Relaxed structures from a DFT study of the gas-phase silylation Pt(CH2CHCH2)2 + Si2H6 → Pt(CH2CHCH2)(SiH3) + SiH3CH2CHCH2

They can include metastable forms and fragments. Learned potentials proposed many of the starting structures.

A free molecule (3 C, 8 H, 1 Pt and 1 Si atoms, singlet), relaxed in ωB97X-D3(BJ):
13
pbc="F F F"
Pt 0.562 -0.559 -0.142
C -0.915 0.688 0.401
H -0.651 1.746 0.497
H -1.798 0.518 -0.231
C -0.746 -0.155 1.59
H -0.24 0.253 2.472
C -0.926 -1.514 1.476
H -1.572 -1.941 0.701
H -0.602 -2.184 2.277
Si 1.53 0.579 -1.924
H 2.136 1.888 -1.531
H 0.579 0.892 -3.035
H 2.643 -0.21 -2.551

The products' complex (6 C, 16 H, 1 Pt and 2 Si atoms, singlet), relaxed in ωB97X-D3(BJ):
25
pbc="F F F"
Pt 0.422 -0.349 -0.558
C -2.219 0.734 0.599
H -2.955 1.552 0.501
H -2.793 -0.157 0.903
C -1.547 0.485 -0.739
H -2.116 -0.127 -1.449
C -0.599 1.378 -1.288
H -0.329 2.291 -0.75
H -0.49 1.439 -2.375
C 1.901 -1.846 -0.222
H 2.811 -1.623 0.339
H 2.076 -2.3 -1.205
C 0.732 -2.218 0.52
H 0.739 -2.098 1.609
C -0.498 -2.376 -0.132
H -1.409 -2.484 0.461
H -0.539 -2.755 -1.159
Si 2.209 1.105 -1.011
H 3.578 0.528 -0.852
H 2.173 2.295 -0.107
H 2.173 1.646 -2.404
Si -1.052 1.137 2.018
H -1.87 1.612 3.17
H -0.083 2.205 1.67
H -0.315 -0.074 2.462

An intermediate (6 C, 16 H, 1 Pt and 2 Si atoms, singlet), relaxed in ωB97X-D3(BJ):
25
pbc="F F F"
Pt -0.042 -0.045 -0.023
C -2.354 -0.043 0.429
H -2.435 0.736 1.191
H -2.884 -0.976 0.642
C -2.034 0.279 -0.894
H -2.244 -0.453 -1.681
C -1.156 1.379 -1.2
H -1.253 2.308 -0.63
H -0.877 1.517 -2.248
C 0.865 -1.69 1.037
H 0.454 -1.968 2.012
H 1.951 -1.563 1.022
C 0.21 -2.226 -0.128
H -0.749 -2.739 0.003
C 0.594 -1.836 -1.416
H -0.023 -2.126 -2.271
H 1.635 -1.59 -1.639
Si 1.96 1.004 -0.623
H 3.144 0.312 -0.034
H 2.047 2.436 -0.221
H 2.155 0.979 -2.104
Si 0.227 1.33 1.849
H -0.322 2.698 1.613
H 1.641 1.496 2.29
H -0.51 0.781 3.026
